Relaxed structures from a DFT study of a regular Al-O bond near the interface of amorphous HfO2 on amorphous Al2O3

They can include metastable forms and reference structures, such as a clean host or a free molecule. Learned potentials proposed many of the starting structures, and made any amorphous part.

A reaction's end (Al52H2Hf40O158), relaxed in r2SCAN:
252
Lattice="11 0 0 0 11 0 0 0 23.3476" pbc="T T T"
Al 3.316 7.176 0.009
O 0.78 4.525 0.149
Hf 0.052 6.559 0.256
Hf 1.216 9.539 0.313
Hf 4.746 2.299 0.442
O 2.455 0.191 0.481
O 9.705 3.064 0.503
O 3.768 5.474 0.529
O 7.042 7.221 0.62
Hf 8.197 1.825 0.804
Hf 4.512 9.995 0.963
Hf 8.023 8.905 1.091
O 1.727 7.639 1.161
O 9.973 8.156 1.172
O 4.409 7.837 1.329
O 8.487 10.918 1.4
O 1.145 2.017 1.642
O 7.498 4.974 1.597
Hf 5.382 5.846 1.833
O 5.086 3.765 1.946
O 6.266 9.773 1.856
O 4.433 1.149 2.011
O 10.196 5.613 2.015
H 10.324 1.184 2.222
Hf 0.073 3.774 2.168
O 0.804 9.924 2.293
O 7.096 1.77 2.626
O 3.38 9.936 2.614
Hf 2.374 0.755 2.756
H 9.883 1.405 2.778
O 1.631 4.442 3.062
Hf 2.899 7.987 3.06
Hf 10.653 8.387 3.134
O 8.434 9.054 3.177
Hf 8.442 5.273 3.347
O 3.911 6.278 3.32
Hf 7.353 10.879 3.37
O 6.598 6.477 3.487
O 9.55 3.517 3.589
Hf 5.3 2.649 3.661
O 1.163 7.228 3.689
O 3.487 1.838 4.139
O 9.422 6.979 4.171
O 7.069 3.973 4.342
O 1.246 0.875 4.423
O 8.918 0.544 4.53
O 4.503 4.228 4.617
Hf 2.612 5.16 4.615
Hf 7.459 7.936 4.738
O 6.345 9.755 4.744
O 3.222 8.536 4.939
O 10.761 9.18 4.976
Hf 8.365 2.513 5.066
O 6.424 1.57 5.158
Hf 10.763 0.123 5.489
O 1.897 3.517 5.569
Hf 5.714 5.554 5.637
O 7.75 6.043 5.736
O 5.758 7.583 5.874
O 1.326 6.065 6.038
Hf 4.632 9.28 6.027
O 4.163 0.259 6.08
Hf 2.625 1.637 6.103
O 10.053 5.101 6.13
Hf 10.525 7.193 6.075
O 10.276 2.095 6.183
O 8.576 8.607 6.225
O 3.81 5.866 6.471
O 1.408 0.029 6.822
O 8.09 3.186 6.915
O 4.324 2.817 6.998
Hf 0.626 4.134 7.01
Hf 5.638 1.24 7.184
O 0.913 8.218 7.309
O 9.897 10.631 7.414
O 7.721 0.83 7.496
O 6.272 5.018 7.519
Hf 8.421 5.122 7.486
Hf 7.918 9.841 7.579
Hf 2.545 6.956 7.657
O 5.874 10.12 7.689
O 1.591 2.433 7.834
O 3.69 8.698 7.841
O 9.59 6.934 7.854
Hf 9.417 1.802 8.086
O 10.06 3.813 8.418
O 1.487 5.338 8.399
Hf 0.643 9.942 8.362
Hf 4.867 4.04 8.613
O 3.856 0.791 8.659
O 5.991 2.365 8.916
O 4.107 5.909 9.291
O 10.988 0.826 9.369
O 8.384 9.246 9.369
Hf 4.276 9.932 9.418
O 8.368 5.488 9.537
Hf 2.205 1.665 9.611
O 3.174 3.523 9.681
O 2.118 10.345 9.745
O 2.21 7.316 9.925
Hf 9.425 7.335 9.862
O 10.983 8.691 9.913
O 8.843 2.186 9.991
O 5.789 8.455 10.01
Hf 2.17 5.24 10.292
O 5.85 10.95 10.416
Hf 9.573 4.055 10.517
O 0.774 3.79 10.554
O 5.609 3.994 10.78
Hf 5.599 1.902 10.868
Hf 4.536 7.135 10.861
O 10.526 6.051 11.004
Hf 7.24 9.605 11.064
O 3.716 1.505 11.24
O 3.635 8.955 11.229
Hf 10.186 0.841 11.291
Hf 1.518 8.887 11.346
O 8.37 7.868 11.492
O 1.28 1.448 11.585
O 8.242 0.271 11.764
O 8.241 4.434 12.043
O 3.204 5.95 12.002
O 6.134 6.493 12.023
O 10.156 2.696 12.11
Al 6.507 4.749 12.053
O 10.975 10.112 12.098
Al 0.864 3.175 12.223
Al 2.74 1.21 12.722
O 6.469 2.079 12.692
Al 10.739 6.272 12.766
O 1.111 7.448 12.825
Al 7.479 7.324 12.972
O 6.825 9.089 12.997
O 0.631 4.771 13.1
O 2.126 10.453 13.205
Al 8.12 1.326 13.324
O 2.241 2.912 13.353
O 4.248 0.639 13.64
O 9.063 6.332 13.559
Al 2.736 6.606 13.621
O 9.82 0.723 13.679
O 6.573 4.582 13.848
Al 0.336 10.661 13.865
Al 8.364 4.534 13.968
O 3.536 8.192 13.991
Al 5.624 1.542 14.187
O 8.63 2.801 14.294
Al 3.574 10.014 14.253
O 7.018 0.469 14.523
O 4.365 5.858 14.477
Al 1.523 4.084 14.672
O 6.746 7.288 14.735
Al 6.829 9.705 14.665
O 0.869 1.193 14.877
Al 10.221 2.106 14.909
Al 4.89 7.524 15.012
Al 5.378 4.602 15.124
O 1.944 5.835 15.066
O 10.824 9.622 15.205
O 10.837 3.796 15.344
O 5.173 9.491 15.293
O 5.223 2.792 15.389
O 8.225 9.163 15.608
O 8.424 5.186 15.789
O 3.067 10.803 15.772
Al 8.207 7.282 15.875
Al 2.192 1.338 16.034
O 2.409 3.192 15.98
O 9.981 7.063 16.201
O 9.655 1.196 16.318
Al 9.326 10.398 16.344
Al 10.252 5.171 16.429
Al 0.058 8.438 16.496
O 4.3 7.333 16.677
Al 2.288 6.255 16.803
O 5.853 4.88 16.872
Al 4.343 10.296 16.993
O 1.628 7.917 17.144
Al 5.514 2.387 17.158
O 5.309 0.713 17.331
Al 7.637 4.65 17.323
O 0.734 5.5 17.346
O 7.257 2.837 17.361
O 7.359 7.156 17.473
Al 8.523 1.639 17.56
O 10.353 9.681 17.629
O 8.018 10.963 17.597
O 2.49 1.546 17.743
Al 2.546 3.385 17.773
Al 5.614 7.612 17.804
O 9.6 4.369 17.932
O 3.201 5.169 17.892
O 5.522 9.328 18.021
O 2.961 10.069 18.198
O 4.416 3.156 18.409
Al 4.91 4.971 18.449
Al 2.118 8.655 18.678
Al 6.868 10.25 18.685
O 1.179 3.541 18.942
Al 0.17 5.045 19.023
O 9.158 2.036 19.128
O 7.628 5.118 19.061
Al 2.697 0.507 19.247
O 5.327 6.575 19.169
Al 10.699 10.369 19.234
Al 8.014 6.966 19.258
O 9.735 6.878 19.503
O 7.65 8.855 19.491
O 0.863 0.629 19.552
Al 8.836 3.831 19.577
O 0.688 8.984 19.678
O 3.076 7.922 19.929
O 1.125 6.259 19.958
O 6.718 0.428 20.081
Al 1.008 2.305 20.191
O 2.763 1.992 20.287
O 5.372 4.43 20.262
Al 3.99 3.211 20.394
O 9.452 10.755 20.393
Al 8.285 1.268 20.525
O 10.282 4.222 20.544
Al 0.007 7.555 20.462
O 3.801 10.653 20.533
O 7.854 3.033 20.845
Al 2.702 6.321 20.767
Al 5.733 6.087 20.979
O 7.275 6.973 20.992
O 3 4.549 21.107
Al 3.998 8.894 21.126
Al 7.255 8.711 21.2
Al 5.308 0.311 21.256
O 5.093 2.242 21.419
O 5.677 9.379 21.532
Al 6.408 3.488 21.631
O 4.34 6.976 21.709
O 0.525 2.427 21.91
Al 9.53 10.6 22.145
O 0.061 8.096 22.175
O 8.491 1.008 22.299
Al 10.403 3.877 22.355
O 6.401 5.089 22.406
O 1.954 6.371 22.418
O 8.377 9.278 22.443
O 9.449 5.54 22.725
O 3.137 8.977 22.762
Al 2.532 4.595 22.889
O 0.059 10.947 22.891
O 5.224 0.397 23.042
O 2.905 2.839 23.185
Al 1.457 1.622 23.256
O 6.668 2.733 23.296
Al 7.78 5.718 23.333

A reaction's end (Al52H2Hf40O158), relaxed in r2SCAN:
252
Lattice="11 0 0 0 11 0 0 0 23.3476" pbc="T T T"
Al 7.805 5.683 0.027
O 0.796 4.516 0.096
O 2.311 0.214 0.245
O 9.632 3.172 0.323
Hf 0.03 6.514 0.322
Hf 1.246 9.477 0.277
Hf 4.824 2.304 0.447
O 3.8 5.503 0.521
O 7.02 7.178 0.66
H 10.22 10.931 0.761
Hf 8.26 1.825 0.864
Hf 4.533 10.02 0.948
O 1.749 7.669 1.145
Hf 7.986 8.86 1.129
O 9.914 8.075 1.22
O 4.431 7.85 1.34
O 8.574 10.887 1.423
O 1.139 2.018 1.6
O 7.478 4.952 1.635
Hf 5.393 5.839 1.838
O 4.316 1.094 1.924
O 6.275 9.799 1.86
O 5.065 3.752 1.96
O 10.128 5.531 1.98
Hf 10.857 3.607 2.151
O 0.726 9.949 2.237
H 9.67 1.966 2.27
O 3.251 9.927 2.474
O 6.963 1.707 2.554
Hf 2.31 0.762 2.73
Hf 2.896 7.977 3.036
O 1.462 4.343 3.07
Hf 10.627 8.435 3.152
O 8.406 9.053 3.202
O 3.856 6.246 3.289
Hf 8.413 5.305 3.405
Hf 7.358 10.903 3.409
O 6.545 6.495 3.505
O 1.141 7.241 3.636
Hf 5.282 2.658 3.681
O 9.537 3.669 3.805
O 3.477 1.805 4.116
O 9.426 6.994 4.182
O 1.225 0.886 4.413
O 7.003 3.954 4.352
O 8.932 0.578 4.523
Hf 2.508 5.112 4.512
O 4.44 4.228 4.601
O 6.327 9.758 4.748
Hf 7.434 7.941 4.758
O 3.237 8.604 4.88
O 10.762 9.2 4.996
O 6.435 1.54 5.138
Hf 8.366 2.536 5.098
Hf 10.75 0.148 5.494
O 1.887 3.502 5.581
Hf 5.666 5.549 5.624
O 7.736 6.019 5.7
O 5.743 7.581 5.894
O 1.323 6.068 6.003
Hf 4.627 9.287 6.03
O 4.167 0.266 6.087
Hf 2.625 1.637 6.098
Hf 10.518 7.202 6.094
O 10.279 2.109 6.216
O 10.052 5.141 6.201
O 8.561 8.625 6.224
O 3.805 5.855 6.496
O 1.41 0.036 6.817
O 8.081 3.199 6.94
O 4.335 2.819 6.981
Hf 0.624 4.131 7.017
Hf 5.642 1.241 7.185
O 0.91 8.214 7.311
O 9.898 10.633 7.423
O 7.724 0.834 7.493
O 6.265 5.036 7.512
Hf 8.405 5.14 7.501
Hf 2.549 6.943 7.647
Hf 7.921 9.845 7.597
O 5.875 10.123 7.694
O 1.599 2.433 7.842
O 3.678 8.702 7.835
O 9.544 6.981 7.865
Hf 9.416 1.805 8.108
O 10.057 3.81 8.436
O 1.474 5.348 8.399
Hf 0.649 9.944 8.357
Hf 4.862 4.05 8.597
O 3.866 0.798 8.663
O 5.99 2.378 8.91
O 4.103 5.915 9.292
O 10.987 0.829 9.375
O 8.393 9.27 9.391
Hf 4.281 9.934 9.413
O 8.37 5.494 9.55
Hf 2.211 1.67 9.614
O 3.178 3.531 9.675
O 2.123 10.351 9.743
O 2.212 7.319 9.935
Hf 9.427 7.348 9.873
O 10.989 8.697 9.912
O 8.836 2.187 10.009
O 5.793 8.457 10.007
Hf 2.172 5.245 10.291
O 5.853 10.957 10.416
Hf 9.58 4.059 10.523
O 0.781 3.791 10.556
O 5.614 4.003 10.779
Hf 5.603 1.913 10.861
Hf 4.539 7.138 10.86
O 10.53 6.056 11.007
Hf 7.237 9.614 11.074
O 3.72 1.518 11.241
O 3.642 8.961 11.226
Hf 10.191 0.84 11.297
Hf 1.526 8.889 11.343
O 8.37 7.876 11.501
O 1.284 1.448 11.59
O 8.248 0.27 11.776
O 8.246 4.439 12.05
O 3.21 5.948 12
O 6.137 6.496 12.026
O 10.164 2.698 12.116
Al 6.511 4.753 12.054
O 10.981 10.112 12.101
Al 0.871 3.177 12.225
Al 2.746 1.212 12.721
O 6.477 2.081 12.687
Al 10.746 6.277 12.769
O 1.119 7.451 12.828
Al 7.48 7.327 12.974
O 6.818 9.09 13.003
O 0.639 4.775 13.1
O 2.134 10.451 13.204
Al 8.128 1.329 13.327
O 2.251 2.916 13.351
O 4.257 0.635 13.632
O 9.069 6.338 13.564
Al 2.739 6.607 13.614
O 9.828 0.723 13.684
O 6.578 4.577 13.849
Al 0.345 10.66 13.863
Al 8.37 4.535 13.967
O 3.548 8.19 13.983
Al 5.631 1.541 14.177
Al 3.584 10.012 14.246
O 8.639 2.802 14.298
O 7.024 0.472 14.525
O 4.371 5.85 14.471
Al 1.536 4.088 14.669
O 6.751 7.284 14.735
Al 6.835 9.708 14.667
O 0.883 1.193 14.87
Al 10.235 2.108 14.906
Al 4.897 7.516 15.003
Al 5.38 4.592 15.121
O 1.954 5.839 15.062
O 10.835 9.623 15.206
O 10.853 3.796 15.342
O 5.18 9.488 15.297
O 5.233 2.778 15.394
O 8.238 9.162 15.599
O 8.44 5.186 15.785
O 3.084 10.809 15.766
Al 8.217 7.282 15.867
Al 2.204 1.341 16.027
O 2.425 3.191 15.973
O 9.99 7.063 16.204
O 9.68 1.195 16.318
Al 9.342 10.396 16.337
Al 10.274 5.174 16.426
Al 0.069 8.436 16.495
O 4.289 7.323 16.665
Al 2.323 6.265 16.794
O 5.864 4.879 16.861
Al 4.349 10.288 16.988
O 1.638 7.92 17.141
Al 5.534 2.368 17.16
Al 7.643 4.645 17.304
O 0.76 5.509 17.339
O 5.336 0.692 17.357
O 7.275 2.832 17.357
O 7.362 7.164 17.462
Al 8.544 1.636 17.556
O 10.366 9.681 17.63
O 8.03 10.962 17.582
O 2.51 1.545 17.736
Al 2.573 3.383 17.765
Al 5.611 7.599 17.793
O 9.636 4.366 17.926
O 3.218 5.16 17.881
O 5.517 9.312 18.014
O 2.964 10.069 18.188
O 4.439 3.148 18.4
Al 4.926 4.959 18.441
Al 2.118 8.659 18.674
Al 6.853 10.269 18.656
O 1.207 3.536 18.934
Al 0.208 5.042 19.008
O 7.653 5.123 19.032
O 9.181 2.027 19.124
Al 2.722 0.509 19.238
O 5.317 6.562 19.152
Al 8.028 6.977 19.236
Al 10.713 10.364 19.232
O 9.739 6.921 19.529
O 7.651 8.879 19.473
O 0.885 0.62 19.552
Al 8.858 3.837 19.551
O 0.701 8.987 19.693
O 3.084 7.929 19.919
O 1.128 6.266 19.968
O 6.728 0.447 20.057
Al 1.037 2.294 20.176
O 2.79 1.998 20.283
O 5.399 4.421 20.255
Al 4.016 3.219 20.405
O 9.477 10.751 20.409
Al 8.284 1.293 20.525
O 10.312 4.228 20.511
Al 0.019 7.565 20.498
O 3.817 10.665 20.513
O 7.88 3.051 20.827
Al 2.717 6.334 20.76
O 7.264 6.963 20.938
Al 5.742 6.072 20.966
O 3.019 4.567 21.093
Al 4.006 8.908 21.103
Al 5.328 0.322 21.241
Al 7.212 8.681 21.159
O 5.124 2.251 21.429
O 5.672 9.391 21.502
Al 6.45 3.49 21.65
O 4.364 6.982 21.691
O 0.551 2.383 21.899
Al 9.346 10.527 22.12
O 0.115 8.163 22.215
O 8.416 0.983 22.297
Al 10.44 3.916 22.288
O 6.435 5.101 22.398
O 1.982 6.401 22.417
O 8.287 9.193 22.454
O 9.464 5.634 22.681
O 3.181 8.98 22.752
Al 2.558 4.655 22.882
O 5.26 0.396 23.024
Al 1.604 1.809 23.243
O 3.002 2.925 23.18
O 10.675 10.792 23.232
O 6.713 2.768 23.314
Al 3.368 7.194 23.34

A reaction's end (Al52H2Hf40O158), relaxed in r2SCAN:
252
Lattice="11 0 0 0 11 0 0 0 23.3476" pbc="T T T"
Al 3.34 7.168 0.026
O 0.765 4.523 0.143
Hf 0.064 6.567 0.249
Hf 1.202 9.529 0.316
Hf 4.69 2.292 0.443
O 2.41 0.191 0.514
O 9.681 3.081 0.506
O 3.773 5.455 0.528
O 7.138 7.259 0.625
Hf 8.164 1.86 0.819
Hf 4.535 9.989 0.978
Hf 8.076 8.941 1.097
O 1.757 7.638 1.157
O 10.059 8.227 1.153
O 4.446 7.808 1.357
O 8.571 10.994 1.478
O 7.485 4.969 1.594
O 1.003 1.961 1.708
O 6.322 9.811 1.816
Hf 5.362 5.817 1.866
O 4.408 1.141 2.008
O 5.056 3.754 1.965
O 10.193 5.649 2.01
Hf 0.076 3.786 2.159
O 0.885 9.877 2.346
O 7.06 1.776 2.628
O 3.434 9.932 2.641
Hf 2.345 0.718 2.761
O 1.644 4.431 3.052
Hf 2.903 7.993 3.066
Hf 10.674 8.359 3.147
O 8.456 9.043 3.174
Hf 8.438 5.269 3.34
O 3.91 6.273 3.339
Hf 7.388 10.9 3.372
O 9.547 3.485 3.534
O 6.605 6.467 3.493
Hf 5.283 2.63 3.669
O 1.18 7.191 3.692
O 3.476 1.825 4.137
O 9.425 6.967 4.181
O 7.088 3.975 4.346
O 1.258 0.855 4.449
O 8.963 0.564 4.491
O 4.508 4.222 4.622
Hf 2.604 5.16 4.617
Hf 7.463 7.937 4.734
O 6.357 9.753 4.727
O 3.212 8.532 4.951
O 10.773 9.163 4.983
Hf 8.385 2.514 5.056
O 6.447 1.562 5.158
Hf 10.763 0.11 5.49
O 1.896 3.513 5.571
Hf 5.713 5.555 5.64
O 7.746 6.052 5.754
O 5.755 7.585 5.864
O 1.319 6.056 6.045
Hf 4.635 9.281 6.02
O 4.171 0.261 6.076
Hf 2.623 1.628 6.102
O 10.046 5.083 6.122
Hf 10.518 7.183 6.084
O 10.282 2.09 6.187
O 8.579 8.608 6.224
O 3.807 5.865 6.469
O 1.412 0.022 6.836
O 8.092 3.176 6.913
O 4.328 2.812 6.997
Hf 0.625 4.129 7.013
Hf 5.645 1.238 7.183
O 0.908 8.21 7.316
O 9.896 10.625 7.413
O 7.723 0.822 7.505
O 6.268 5.01 7.52
Hf 8.415 5.112 7.487
Hf 7.916 9.834 7.583
Hf 2.544 6.955 7.658
O 5.875 10.116 7.684
O 1.59 2.431 7.835
O 3.692 8.697 7.837
O 9.588 6.923 7.859
Hf 9.417 1.799 8.086
O 10.058 3.81 8.421
O 1.486 5.336 8.402
Hf 0.639 9.936 8.365
Hf 4.864 4.034 8.614
O 3.855 0.787 8.656
O 5.991 2.361 8.918
O 4.107 5.904 9.292
O 10.985 0.821 9.371
O 8.386 9.243 9.373
Hf 4.274 9.928 9.416
O 8.363 5.483 9.54
Hf 2.205 1.658 9.608
O 3.17 3.518 9.682
O 2.116 10.342 9.747
O 2.215 7.314 9.926
Hf 9.421 7.331 9.865
O 10.981 8.684 9.919
O 8.843 2.184 9.993
O 5.788 8.452 10.009
Hf 2.17 5.236 10.291
O 5.849 10.947 10.412
Hf 9.569 4.054 10.519
O 0.768 3.794 10.556
O 5.606 3.99 10.782
Hf 5.6 1.898 10.869
Hf 4.532 7.134 10.86
O 10.518 6.05 11.008
Hf 7.238 9.604 11.065
O 3.715 1.5 11.237
O 3.634 8.955 11.23
Hf 10.184 0.841 11.29
Hf 1.517 8.888 11.348
O 8.364 7.866 11.495
O 1.278 1.45 11.583
O 8.238 0.271 11.767
O 8.236 4.433 12.047
O 3.202 5.95 12.004
O 6.129 6.491 12.024
O 10.154 2.695 12.114
Al 6.502 4.747 12.054
O 10.974 10.115 12.099
Al 0.861 3.176 12.222
Al 2.739 1.213 12.719
O 6.467 2.081 12.693
Al 10.735 6.274 12.769
O 1.108 7.449 12.827
Al 7.472 7.324 12.972
O 6.816 9.089 12.996
O 0.628 4.772 13.1
O 2.124 10.456 13.204
Al 8.117 1.328 13.325
O 2.24 2.915 13.351
O 4.247 0.643 13.639
O 9.057 6.334 13.563
Al 2.732 6.61 13.621
O 9.814 0.722 13.685
O 6.566 4.582 13.851
Al 0.334 10.665 13.864
Al 8.358 4.536 13.969
O 3.534 8.196 13.99
Al 5.621 1.547 14.188
O 8.625 2.804 14.296
Al 3.571 10.018 14.251
O 7.014 0.472 14.525
O 4.358 5.861 14.481
Al 1.516 4.091 14.668
O 6.74 7.29 14.736
Al 6.824 9.708 14.661
O 0.867 1.199 14.874
Al 10.219 2.111 14.908
Al 4.886 7.526 15.012
Al 5.372 4.605 15.127
O 1.935 5.842 15.066
O 10.824 9.626 15.203
O 10.831 3.801 15.343
O 5.171 9.496 15.296
O 5.215 2.794 15.394
O 8.222 9.167 15.6
O 8.417 5.192 15.789
O 3.068 10.809 15.769
Al 8.204 7.286 15.872
Al 2.196 1.347 16.025
O 2.402 3.203 15.977
O 9.977 7.065 16.201
O 9.656 1.207 16.321
Al 9.318 10.409 16.332
Al 10.245 5.174 16.43
Al 0.05 8.444 16.497
O 4.296 7.345 16.677
Al 2.277 6.257 16.802
O 5.847 4.891 16.873
Al 4.347 10.292 16.989
O 1.621 7.918 17.146
Al 5.506 2.386 17.163
O 5.305 0.712 17.342
Al 7.631 4.653 17.322
O 0.728 5.497 17.349
O 7.247 2.843 17.358
O 7.36 7.17 17.474
Al 8.519 1.652 17.559
O 10.329 9.686 17.62
O 8.013 10.976 17.59
O 2.509 1.557 17.73
Al 2.539 3.395 17.77
Al 5.614 7.615 17.8
O 9.588 4.37 17.93
O 3.197 5.175 17.89
O 5.53 9.329 18.026
O 2.96 10.066 18.189
O 4.413 3.164 18.415
Al 4.907 4.978 18.452
Al 2.116 8.655 18.68
Al 6.87 10.261 18.684
O 1.177 3.541 18.948
Al 0.164 5.048 19.027
O 9.139 2.051 19.131
O 7.617 5.129 19.059
Al 2.709 0.514 19.221
O 5.317 6.585 19.168
Al 8.023 6.98 19.249
Al 10.677 10.383 19.216
O 0.859 0.637 19.499
O 9.743 6.859 19.491
O 7.692 8.885 19.491
Al 8.824 3.846 19.581
O 0.656 8.979 19.641
O 1.133 6.256 19.961
O 3.056 7.942 19.961
O 6.727 0.443 20.077
Al 1.002 2.296 20.19
O 2.756 1.98 20.289
O 5.361 4.441 20.27
Al 3.982 3.209 20.389
Al 0.009 7.551 20.449
O 9.49 10.807 20.434
Al 8.277 1.292 20.535
O 10.275 4.233 20.541
O 3.842 10.649 20.503
Al 2.705 6.319 20.782
O 7.85 3.056 20.864
Al 5.749 6.098 20.972
O 7.284 6.996 20.974
O 2.99 4.536 21.121
Al 4.033 8.886 21.14
Al 7.289 8.732 21.2
Al 5.321 0.321 21.255
O 5.083 2.249 21.417
H 1.366 10.1 21.355
O 5.708 9.388 21.534
Al 6.394 3.502 21.648
H 1.993 10.424 21.59
O 4.351 6.972 21.707
O 0.478 2.403 21.904
O 0.086 8.106 22.157
Al 9.52 10.665 22.19
O 8.425 1.026 22.318
Al 10.385 3.883 22.349
O 6.422 5.116 22.4
O 1.963 6.368 22.43
O 8.404 9.312 22.448
O 9.458 5.556 22.72
O 3.209 8.97 22.809
Al 2.519 4.578 22.9
O 5.183 0.401 23.036
O 10.977 0.009 23.064
O 2.825 2.815 23.237
Al 1.32 1.579 23.315
O 6.616 2.752 23.312
Al 7.794 5.732 23.343
